Relaxed structures from a DFT study of Hf on Ru's site at the basal ⟨a⟩ edge dislocation in Ru (P63/mmc)

They can include metastable forms and reference structures, such as a clean host or a free molecule. Learned potentials proposed many of the starting structures, and made any amorphous part.

The defect in the dipole's cell (HfRu743), relaxed in PBEsol with the first 500 atoms held:
744
Lattice="41.8698 0 0 0.0729 25.5336 2.3305 0 0 9.3219" pbc="T T T"
Ru 9.901 5.577 0.554
Ru 4.471 1.298 0.74
Ru 15.733 1.311 0.733
Ru 7.262 1.406 0.698
Ru 10.095 1.443 0.69
Ru 12.938 1.419 0.696
Ru 4.173 5.471 0.749
Ru 16.022 5.474 0.738
Ru 7.103 5.578 0.681
Ru 13.245 5.621 0.669
Ru 35.215 0.752 0.82
Ru 37.989 0.869 0.803
Ru 40.768 1.008 0.784
Ru 1.676 1.15 0.764
Ru 18.534 1.159 0.763
Ru 29.698 4.915 0.788
Ru 32.416 4.92 0.789
Ru 26.981 4.971 0.786
Ru 35.134 4.976 0.785
Ru 24.264 5.072 0.781
Ru 37.849 5.077 0.781
Ru 21.541 5.201 0.775
Ru 40.57 5.202 0.775
Ru 1.43 5.335 0.768
Ru 18.815 5.339 0.767
Ru 8.628 3.496 1.405
Ru 11.547 3.532 1.365
Ru 0.19 3.17 1.537
Ru 20.036 3.173 1.536
Ru 2.963 3.311 1.514
Ru 17.249 3.324 1.504
Ru 5.788 3.47 1.456
Ru 14.428 3.473 1.461
Ru 31.063 7.032 1.546
Ru 25.691 7.139 1.548
Ru 28.376 7.061 1.546
Ru 33.751 7.065 1.547
Ru 36.436 7.144 1.549
Ru 36.339 11.405 1.531
Ru 38.963 11.541 1.546
Ru 38.817 15.85 1.534
Ru 31.051 2.791 1.58
Ru 33.801 2.825 1.576
Ru 25.554 2.906 1.566
Ru 36.548 2.911 1.566
Ru 22.799 3.031 1.552
Ru 39.3 3.033 1.553
Ru 23.013 7.254 1.551
Ru 39.115 7.257 1.551
Ru 20.35 7.39 1.56
Ru 41.782 7.389 1.557
Ru 2.553 7.53 1.575
Ru 17.712 7.539 1.58
Ru 5.15 7.698 1.622
Ru 15.136 7.723 1.636
Ru 41.578 11.687 1.561
Ru 2.316 11.837 1.58
Ru 17.971 11.848 1.583
Ru 4.92 11.984 1.602
Ru 15.368 11.998 1.605
Ru 7.533 12.089 1.621
Ru 10.146 12.115 1.636
Ru 12.755 12.094 1.623
Ru 41.43 16 1.55
Ru 2.19 16.139 1.56
Ru 4.835 16.262 1.568
Ru 7.493 16.35 1.574
Ru 15.468 16.273 1.569
Ru 10.153 16.38 1.577
Ru 12.812 16.356 1.575
Ru 7.663 7.888 1.708
Ru 12.62 7.874 1.74
Ru 10.159 7.818 1.769
Ru 11.422 5.6 2.842
Ru 8.68 5.588 2.918
Ru 8.665 1.425 3.028
Ru 11.523 1.447 3.008
Ru 14.332 1.374 3.049
Ru 5.598 5.536 3.048
Ru 36.601 0.806 3.144
Ru 39.378 0.937 3.123
Ru 0.287 1.079 3.105
Ru 19.927 1.083 3.104
Ru 3.072 1.224 3.084
Ru 17.135 1.235 3.081
Ru 5.876 1.366 3.051
Ru 28.34 4.937 3.118
Ru 31.057 4.91 3.119
Ru 33.775 4.941 3.117
Ru 25.622 5.018 3.114
Ru 36.492 5.023 3.114
Ru 22.904 5.135 3.109
Ru 39.209 5.138 3.109
Ru 0.062 5.268 3.103
Ru 20.179 5.269 3.102
Ru 2.804 5.402 3.094
Ru 17.424 5.408 3.087
Ru 14.637 5.551 3.055
Ru 33.728 9.185 3.083
Ru 36.386 9.271 3.089
Ru 39.031 9.393 3.096
Ru 20.483 9.535 3.108
Ru 41.662 9.532 3.106
Ru 2.405 9.682 3.123
Ru 17.877 9.694 3.126
Ru 38.906 13.695 3.076
Ru 41.514 13.845 3.095
Ru 2.259 13.991 3.11
Ru 4.883 14.128 3.126
Ru 15.413 14.139 3.127
Ru 7.516 14.218 3.138
Ru 12.781 14.225 3.141
Ru 10.149 14.255 3.145
Ru 38.666 18.003 3.083
Ru 41.309 18.143 3.099
Ru 2.106 18.274 3.105
Ru 4.784 18.389 3.108
Ru 15.529 18.399 3.109
Ru 7.47 18.469 3.11
Ru 10.157 18.503 3.111
Ru 12.845 18.476 3.11
Ru 38.25 22.219 3.148
Ru 41.029 22.362 3.119
Ru 1.918 22.499 3.104
Ru 4.67 22.621 3.091
Ru 15.664 22.633 3.09
Ru 7.418 22.709 3.08
Ru 10.166 22.745 3.076
Ru 12.916 22.717 3.08
Ru 4.992 9.849 3.151
Ru 15.295 9.866 3.158
Ru 7.577 9.971 3.202
Ru 10.145 9.992 3.228
Ru 12.716 9.982 3.209
Ru 10.095 3.496 3.707
Ru 12.965 3.523 3.729
Ru 4.374 3.387 3.818
Ru 15.847 3.402 3.819
Ru 7.219 3.535 3.766
Ru 6.004 24.78 3.836
Ru 14.339 24.794 3.835
Ru 8.776 24.852 3.818
Ru 11.563 24.857 3.816
Ru 29.679 2.797 3.911
Ru 32.426 2.8 3.909
Ru 35.174 2.863 3.902
Ru 24.178 2.965 3.89
Ru 37.924 2.969 3.89
Ru 21.42 3.101 3.875
Ru 40.679 3.101 3.876
Ru 1.574 3.241 3.858
Ru 18.645 3.248 3.851
Ru 29.719 7.038 3.877
Ru 32.407 7.041 3.877
Ru 27.032 7.095 3.877
Ru 35.094 7.098 3.878
Ru 24.351 7.192 3.88
Ru 37.776 7.198 3.88
Ru 21.679 7.32 3.885
Ru 40.451 7.322 3.884
Ru 1.236 7.458 3.894
Ru 19.028 7.463 3.896
Ru 3.858 7.61 3.922
Ru 16.419 7.627 3.931
Ru 37.652 11.47 3.869
Ru 40.271 11.614 3.884
Ru 1.012 11.762 3.901
Ru 3.618 11.914 3.922
Ru 16.671 11.926 3.925
Ru 6.225 12.043 3.942
Ru 14.065 12.057 3.946
Ru 40.121 15.926 3.873
Ru 0.873 16.07 3.886
Ru 3.511 16.205 3.895
Ru 16.792 16.215 3.895
Ru 6.163 16.311 3.901
Ru 14.141 16.321 3.902
Ru 8.823 16.374 3.906
Ru 11.482 16.376 3.906
Ru 39.795 20.197 3.889
Ru 0.649 20.329 3.881
Ru 3.369 20.455 3.876
Ru 16.955 20.466 3.876
Ru 6.086 20.557 3.871
Ru 8.803 20.618 3.868
Ru 11.521 20.618 3.868
Ru 14.239 20.567 3.871
Ru 36.747 24.236 3.919
Ru 39.541 24.381 3.892
Ru 0.451 24.524 3.873
Ru 3.228 24.663 3.855
Ru 17.116 24.674 3.852
Ru 6.408 7.809 3.983
Ru 13.884 7.835 4.021
Ru 8.841 12.116 3.961
Ru 11.449 12.112 3.962
Ru 8.9 7.882 4.086
Ru 11.399 7.853 4.086
Ru 10.269 5.571 5.209
Ru 13.051 5.58 5.301
Ru 40.768 1.008 5.445
Ru 1.677 1.151 5.426
Ru 18.533 1.158 5.423
Ru 4.471 1.296 5.399
Ru 15.732 1.314 5.398
Ru 7.263 1.408 5.362
Ru 10.099 1.441 5.35
Ru 12.938 1.415 5.354
Ru 29.699 4.918 5.45
Ru 32.417 4.917 5.449
Ru 26.981 4.971 5.446
Ru 35.133 4.976 5.447
Ru 24.264 5.072 5.442
Ru 37.85 5.078 5.442
Ru 21.542 5.2 5.436
Ru 40.57 5.203 5.437
Ru 1.424 5.335 5.429
Ru 18.805 5.34 5.428
Ru 4.2 5.466 5.408
Ru 16.055 5.485 5.403
Ru 6.974 5.611 5.356
Ru 35.058 9.222 5.416
Ru 37.711 9.328 5.423
Ru 40.349 9.462 5.431
Ru 1.101 9.605 5.444
Ru 19.177 9.613 5.447
Ru 37.604 13.618 5.395
Ru 40.21 13.77 5.416
Ru 0.951 13.918 5.433
Ru 3.57 14.062 5.449
Ru 39.986 18.074 5.423
Ru 0.77 18.21 5.434
Ru 3.444 18.335 5.437
Ru 6.126 18.435 5.439
Ru 14.188 18.442 5.44
Ru 8.813 18.493 5.441
Ru 11.502 18.498 5.441
Ru 0.54 22.431 5.442
Ru 3.295 22.563 5.428
Ru 17.041 22.574 5.428
Ru 6.044 22.671 5.416
Ru 8.793 22.734 5.408
Ru 11.54 22.739 5.406
Ru 14.29 22.681 5.415
Ru 35.215 0.753 5.481
Ru 37.99 0.869 5.463
Ru 3.703 9.761 5.466
Ru 16.585 9.782 5.469
Ru 6.28 9.925 5.505
Ru 14.003 9.938 5.516
Ru 16.725 14.076 5.45
Ru 6.198 14.183 5.463
Ru 8.833 14.246 5.474
Ru 14.098 14.19 5.466
Ru 11.465 14.251 5.474
Ru 39.644 22.291 5.46
Ru 8.864 9.995 5.552
Ru 11.425 9.997 5.553
Ru 8.654 3.524 6.037
Ru 5.778 3.46 6.131
Ru 11.563 3.492 6.06
Ru 14.411 3.491 6.104
Ru 10.173 24.868 6.145
Ru 31.052 2.791 6.241
Ru 33.8 2.825 6.238
Ru 25.555 2.905 6.227
Ru 36.549 2.911 6.227
Ru 22.8 3.03 6.213
Ru 39.301 3.033 6.214
Ru 0.189 3.17 6.199
Ru 20.034 3.174 6.195
Ru 2.968 3.313 6.171
Ru 17.253 3.323 6.17
Ru 31.063 7.032 6.207
Ru 25.691 7.139 6.209
Ru 28.375 7.061 6.207
Ru 33.75 7.065 6.208
Ru 36.436 7.144 6.209
Ru 23.013 7.254 6.212
Ru 39.115 7.258 6.212
Ru 20.35 7.39 6.219
Ru 41.782 7.389 6.219
Ru 2.556 7.528 6.234
Ru 17.717 7.541 6.242
Ru 36.338 11.404 6.192
Ru 38.963 11.541 6.207
Ru 41.578 11.687 6.222
Ru 2.316 11.837 6.241
Ru 17.971 11.849 6.244
Ru 38.818 15.85 6.194
Ru 41.43 15.999 6.211
Ru 2.19 16.139 6.221
Ru 4.835 16.262 6.229
Ru 7.493 16.349 6.235
Ru 15.468 16.273 6.23
Ru 10.152 16.38 6.238
Ru 12.812 16.356 6.235
Ru 38.414 20.13 6.224
Ru 41.158 20.264 6.215
Ru 2.01 20.394 6.209
Ru 4.727 20.509 6.204
Ru 15.597 20.52 6.204
Ru 7.445 20.594 6.2
Ru 10.162 20.626 6.198
Ru 12.879 20.6 6.2
Ru 38.146 24.308 6.234
Ru 40.931 24.453 6.213
Ru 1.84 24.595 6.194
Ru 18.507 24.604 6.193
Ru 4.617 24.726 6.174
Ru 15.727 24.736 6.174
Ru 7.388 24.823 6.159
Ru 12.949 24.831 6.153
Ru 5.148 7.696 6.282
Ru 15.139 7.734 6.302
Ru 4.92 11.984 6.263
Ru 15.369 11.998 6.266
Ru 7.533 12.088 6.28
Ru 10.145 12.115 6.297
Ru 12.755 12.094 6.286
Ru 10.139 7.82 6.431
Ru 7.669 7.877 6.381
Ru 12.633 7.89 6.387
Ru 8.727 5.606 7.514
Ru 11.46 5.591 7.553
Ru 3.073 1.223 7.745
Ru 17.135 1.237 7.741
Ru 5.872 1.363 7.715
Ru 8.673 1.441 7.674
Ru 11.529 1.432 7.689
Ru 14.325 1.382 7.705
Ru 5.578 5.539 7.727
Ru 14.614 5.551 7.693
Ru 33.728 9.184 7.744
Ru 38.906 13.695 7.737
Ru 38.669 18.001 7.742
Ru 7.418 22.709 7.742
Ru 10.167 22.744 7.737
Ru 12.915 22.716 7.74
Ru 36.601 0.808 7.803
Ru 39.378 0.937 7.785
Ru 0.286 1.079 7.766
Ru 19.926 1.083 7.765
Ru 28.34 4.937 7.779
Ru 31.057 4.91 7.78
Ru 33.775 4.941 7.779
Ru 25.622 5.018 7.775
Ru 36.492 5.023 7.775
Ru 22.904 5.135 7.77
Ru 39.209 5.138 7.77
Ru 0.06 5.268 7.764
Ru 20.178 5.269 7.763
Ru 2.807 5.401 7.752
Ru 17.427 5.41 7.752
Ru 36.386 9.271 7.75
Ru 39.031 9.393 7.757
Ru 20.483 9.535 7.768
Ru 41.662 9.532 7.768
Ru 2.405 9.682 7.783
Ru 17.878 9.694 7.788
Ru 4.992 9.846 7.812
Ru 15.296 9.871 7.82
Ru 41.515 13.844 7.756
Ru 2.259 13.991 7.771
Ru 4.883 14.127 7.786
Ru 15.413 14.14 7.789
Ru 7.516 14.219 7.8
Ru 12.781 14.225 7.801
Ru 10.149 14.255 7.806
Ru 41.309 18.143 7.761
Ru 2.105 18.275 7.767
Ru 4.785 18.389 7.769
Ru 15.53 18.399 7.77
Ru 7.469 18.47 7.771
Ru 10.158 18.503 7.772
Ru 12.845 18.476 7.771
Ru 38.255 22.221 7.804
Ru 41.028 22.362 7.781
Ru 1.919 22.499 7.765
Ru 4.671 22.622 7.751
Ru 15.664 22.633 7.752
Ru 7.572 9.978 7.861
Ru 10.147 9.992 7.889
Ru 12.711 9.979 7.872
Ru 7.233 3.523 8.403
Ru 10.09 3.501 8.373
Ru 12.978 3.547 8.415
Ru 21.419 3.101 8.536
Ru 40.678 3.101 8.538
Ru 1.576 3.241 8.517
Ru 18.647 3.249 8.515
Ru 4.365 3.387 8.488
Ru 15.836 3.402 8.469
Ru 29.719 7.039 8.538
Ru 32.407 7.04 8.538
Ru 27.032 7.094 8.539
Ru 35.094 7.1 8.539
Ru 24.351 7.193 8.541
Ru 37.776 7.197 8.541
Ru 21.679 7.32 8.545
Ru 40.451 7.322 8.545
Ru 37.652 11.469 8.53
Ru 40.271 11.614 8.545
Ru 40.12 15.926 8.534
Ru 0.873 16.071 8.547
Ru 39.789 20.197 8.549
Ru 0.649 20.33 8.542
Ru 3.37 20.455 8.537
Ru 16.956 20.466 8.537
Ru 6.086 20.557 8.532
Ru 8.803 20.615 8.529
Ru 11.521 20.622 8.529
Ru 14.238 20.566 8.532
Ru 0.45 24.524 8.534
Ru 3.229 24.663 8.515
Ru 17.116 24.675 8.513
Ru 6.003 24.781 8.498
Ru 8.778 24.85 8.479
Ru 14.338 24.793 8.495
Ru 11.565 24.858 8.479
Ru 29.678 2.797 8.571
Ru 32.425 2.8 8.572
Ru 35.175 2.863 8.563
Ru 24.178 2.964 8.551
Ru 37.923 2.969 8.551
Ru 1.237 7.458 8.554
Ru 19.03 7.463 8.559
Ru 3.858 7.607 8.583
Ru 16.42 7.631 8.595
Ru 1.012 11.762 8.562
Ru 3.618 11.912 8.583
Ru 16.671 11.928 8.587
Ru 6.224 12.047 8.604
Ru 8.841 12.112 8.62
Ru 11.449 12.118 8.625
Ru 14.064 12.053 8.607
Ru 3.511 16.204 8.556
Ru 16.792 16.216 8.557
Ru 6.163 16.312 8.562
Ru 14.141 16.32 8.564
Ru 8.823 16.373 8.567
Ru 11.483 16.377 8.567
Ru 36.747 24.234 8.578
Ru 39.541 24.382 8.554
Ru 6.411 7.811 8.66
Ru 13.888 7.837 8.66
Ru 8.905 7.877 8.739
Ru 11.405 7.865 8.753
Ru 35.058 9.221 10.077
Ru 37.71 9.328 10.084
Ru 40.349 9.461 10.092
Ru 1.102 9.605 10.105
Ru 19.177 9.613 10.107
Ru 3.701 9.763 10.126
Ru 16.581 9.779 10.133
Ru 37.604 13.62 10.057
Ru 40.21 13.77 10.077
Ru 0.951 13.918 10.094
Ru 3.57 14.063 10.11
Ru 16.725 14.075 10.112
Ru 6.198 14.181 10.124
Ru 8.833 14.248 10.134
Ru 11.465 14.249 10.136
Ru 14.098 14.192 10.126
Ru 39.985 18.074 10.086
Ru 0.77 18.21 10.094
Ru 3.444 18.335 10.098
Ru 6.126 18.434 10.101
Ru 14.188 18.444 10.101
Ru 8.813 18.495 10.102
Ru 11.502 18.497 10.102
Ru 39.642 22.291 10.123
Ru 0.54 22.431 10.102
Ru 3.295 22.563 10.089
Ru 17.041 22.575 10.089
Ru 6.044 22.671 10.077
Ru 8.793 22.735 10.068
Ru 11.541 22.739 10.069
Ru 14.289 22.68 10.076
Ru 6.283 9.923 10.167
Ru 14.004 9.938 10.177
Ru 8.863 10.001 10.21
Ru 11.424 9.991 10.218
Ru 4.617 24.724 10.837
Ru 15.725 24.739 10.833
Ru 7.392 24.823 10.816
Ru 12.953 24.833 10.817
Ru 10.167 24.869 10.807
Ru 38.411 20.131 10.888
Ru 41.159 20.264 10.876
Ru 2.01 20.394 10.87
Ru 4.728 20.509 10.865
Ru 15.597 20.52 10.865
Ru 7.445 20.593 10.861
Ru 10.162 20.626 10.859
Ru 12.88 20.6 10.861
Ru 38.145 24.309 10.896
Ru 40.932 24.453 10.874
Ru 1.84 24.595 10.855
Ru 18.506 24.604 10.854
Ru 26.884 0.746 0.827
Ru 29.658 0.677 0.837
Ru 32.445 0.68 0.834
Ru 24.1 0.87 0.805
Ru 21.319 1.01 0.785
Ru 31.071 15.54 1.425
Ru 28.439 11.3 1.515
Ru 31.073 11.277 1.51
Ru 33.706 11.312 1.518
Ru 25.806 11.394 1.527
Ru 23.182 11.527 1.545
Ru 28.504 15.512 1.463
Ru 25.915 15.639 1.512
Ru 33.646 15.561 1.463
Ru 36.225 15.689 1.505
Ru 23.328 15.822 1.533
Ru 28.305 2.82 1.577
Ru 20.573 11.687 1.563
Ru 20.729 16.001 1.552
Ru 18.108 16.15 1.562
Ru 31.046 17.685 2.882
Ru 28.461 13.427 3.036
Ru 31.074 13.406 3.019
Ru 33.687 13.446 3.037
Ru 33.553 17.649 2.976
Ru 28.587 17.656 2.983
Ru 36.065 17.834 3.032
Ru 25.493 0.802 3.147
Ru 22.711 0.937 3.126
Ru 28.408 9.177 3.082
Ru 31.069 9.151 3.08
Ru 25.753 9.257 3.087
Ru 23.107 9.384 3.096
Ru 25.848 13.512 3.058
Ru 36.301 13.548 3.055
Ru 23.245 13.683 3.074
Ru 20.642 13.844 3.094
Ru 18.033 14 3.112
Ru 26.043 17.798 3.078
Ru 23.491 17.993 3.078
Ru 20.861 18.146 3.103
Ru 18.204 18.285 3.107
Ru 21.184 22.366 3.125
Ru 18.418 22.508 3.106
Ru 28.268 0.704 3.161
Ru 31.055 0.668 3.166
Ru 33.828 0.711 3.159
Ru 32.608 22.006 3.222
Ru 26.808 22.114 3.232
Ru 35.438 22.074 3.199
Ru 23.96 22.22 3.156
Ru 29.681 21.967 3.277
Ru 27.121 11.347 3.849
Ru 29.757 11.28 3.845
Ru 32.389 11.285 3.845
Ru 29.795 15.529 3.764
Ru 32.35 15.532 3.77
Ru 27.21 15.592 3.791
Ru 34.937 15.606 3.816
Ru 24.628 15.747 3.844
Ru 26.93 2.861 3.902
Ru 35.023 11.352 3.854
Ru 24.491 11.452 3.869
Ru 21.877 11.608 3.885
Ru 19.271 11.768 3.904
Ru 37.519 15.771 3.853
Ru 22.036 15.919 3.876
Ru 19.422 16.076 3.888
Ru 25.198 20.081 3.922
Ru 37.052 20.057 3.905
Ru 22.402 20.199 3.899
Ru 19.676 20.339 3.885
Ru 25.476 24.238 3.93
Ru 22.683 24.381 3.898
Ru 19.898 24.53 3.874
Ru 27.956 19.924 4.01
Ru 34.135 19.962 3.991
Ru 28.306 24.11 3.964
Ru 31.132 24.092 3.95
Ru 33.954 24.121 3.953
Ru 31.364 19.922 4.077
Ru 29.817 17.661 5.228
Ru 32.318 17.636 5.257
Ru 27.319 17.69 5.304
Ru 34.811 17.721 5.321
Ru 21.319 1.009 5.446
Ru 27.079 9.213 5.414
Ru 29.739 9.158 5.411
Ru 32.399 9.161 5.412
Ru 24.428 9.319 5.422
Ru 21.792 9.457 5.431
Ru 29.771 13.414 5.353
Ru 32.38 13.421 5.359
Ru 27.154 13.478 5.37
Ru 34.997 13.486 5.377
Ru 24.54 13.599 5.39
Ru 21.943 13.765 5.416
Ru 19.337 13.923 5.434
Ru 24.785 17.903 5.368
Ru 37.365 17.924 5.399
Ru 22.177 18.074 5.426
Ru 19.536 18.218 5.436
Ru 16.867 18.346 5.439
Ru 19.799 22.439 5.446
Ru 26.88 0.748 5.48
Ru 29.666 0.677 5.497
Ru 32.44 0.685 5.496
Ru 24.101 0.869 5.465
Ru 25.375 22.143 5.518
Ru 36.861 22.147 5.487
Ru 22.572 22.287 5.471
Ru 28.246 21.991 5.577
Ru 31.151 22.029 5.562
Ru 34.002 22.017 5.571
Ru 28.504 15.546 6.105
Ru 31.072 15.533 6.098
Ru 25.913 15.638 6.15
Ru 33.649 15.552 6.121
Ru 28.305 2.82 6.238
Ru 28.44 11.305 6.174
Ru 31.072 11.278 6.175
Ru 33.706 11.315 6.18
Ru 25.806 11.388 6.188
Ru 23.183 11.53 6.206
Ru 20.574 11.688 6.224
Ru 36.231 15.686 6.171
Ru 23.333 15.838 6.195
Ru 20.731 16.001 6.212
Ru 18.108 16.149 6.223
Ru 35.669 19.99 6.248
Ru 23.796 20.125 6.244
Ru 21.036 20.27 6.22
Ru 18.315 20.404 6.211
Ru 24.083 24.304 6.243
Ru 21.292 24.454 6.216
Ru 26.574 19.977 6.303
Ru 29.713 24.104 6.278
Ru 32.545 24.094 6.295
Ru 26.892 24.156 6.273
Ru 35.353 24.173 6.261
Ru 29.841 19.945 6.428
Ru 32.535 19.94 6.414
Ru 28.592 17.687 7.503
Ru 31.074 17.703 7.56
Ru 33.552 17.658 7.59
Ru 26.044 17.76 7.63
Ru 28.41 9.176 7.743
Ru 31.068 9.155 7.741
Ru 25.752 9.26 7.75
Ru 28.469 13.423 7.69
Ru 31.071 13.427 7.687
Ru 33.688 13.444 7.7
Ru 25.846 13.525 7.712
Ru 36.3 13.551 7.718
Ru 23.245 13.686 7.734
Ru 36.071 17.841 7.708
Ru 23.491 17.99 7.747
Ru 28.274 0.7 7.823
Ru 31.048 0.675 7.833
Ru 33.831 0.712 7.818
Ru 25.49 0.806 7.804
Ru 22.709 0.937 7.786
Ru 23.109 9.385 7.757
Ru 20.642 13.845 7.755
Ru 18.032 14.001 7.773
Ru 20.862 18.148 7.76
Ru 18.205 18.284 7.769
Ru 35.456 22.077 7.836
Ru 23.979 22.214 7.821
Ru 21.182 22.363 7.787
Ru 18.42 22.509 7.767
Ru 32.576 22.011 7.931
Ru 26.789 22.056 7.868
Ru 29.733 22.071 7.904
Ru 32.357 15.535 8.433
Ru 29.77 15.568 8.428
Ru 27.122 11.345 8.511
Ru 29.755 11.293 8.501
Ru 32.388 11.29 8.504
Ru 35.023 11.352 8.516
Ru 24.494 11.463 8.527
Ru 21.878 11.608 8.545
Ru 27.214 15.573 8.455
Ru 34.936 15.614 8.48
Ru 24.634 15.747 8.515
Ru 37.518 15.772 8.513
Ru 22.038 15.919 8.533
Ru 19.423 16.076 8.549
Ru 19.675 20.338 8.547
Ru 19.898 24.53 8.535
Ru 26.931 2.857 8.563
Ru 19.271 11.767 8.564
Ru 34.253 19.935 8.61
Ru 25.174 20.033 8.595
Ru 28.306 20.064 8.603
Ru 37.03 20.067 8.571
Ru 22.421 20.199 8.557
Ru 28.291 24.133 8.606
Ru 31.143 24.087 8.646
Ru 33.958 24.132 8.603
Ru 25.484 24.236 8.581
Ru 22.685 24.38 8.557
Ru 31.017 19.958 8.765
Ru 29.888 17.71 9.873
Ru 32.309 17.655 9.896
Hf 27.329 17.878 9.931
Ru 29.774 13.41 10.012
Ru 32.381 13.419 10.019
Ru 27.153 13.488 10.032
Ru 34.996 13.49 10.039
Ru 34.803 17.741 10.008
Ru 27.079 9.227 10.075
Ru 29.739 9.159 10.07
Ru 32.398 9.161 10.072
Ru 24.428 9.318 10.081
Ru 21.792 9.457 10.092
Ru 24.542 13.594 10.052
Ru 21.94 13.761 10.074
Ru 19.338 13.924 10.095
Ru 24.749 17.883 10.063
Ru 37.363 17.922 10.057
Ru 22.177 18.072 10.084
Ru 19.539 18.218 10.097
Ru 16.865 18.346 10.1
Ru 22.569 22.293 10.13
Ru 19.798 22.438 10.107
Ru 34.037 22.027 10.188
Ru 28.241 22.066 10.229
Ru 36.852 22.148 10.159
Ru 25.348 22.152 10.153
Ru 31.132 21.99 10.291
Ru 35.608 20.012 10.924
Ru 23.78 20.135 10.902
Ru 21.037 20.268 10.882
Ru 18.314 20.404 10.871
Ru 32.552 24.103 10.946
Ru 26.877 24.179 10.928
Ru 35.353 24.176 10.925
Ru 24.076 24.311 10.9
Ru 21.29 24.457 10.877
Ru 32.838 19.91 11.016
Ru 26.619 20.109 11.004
Ru 29.713 24.083 10.969
Ru 29.413 19.916 11.063
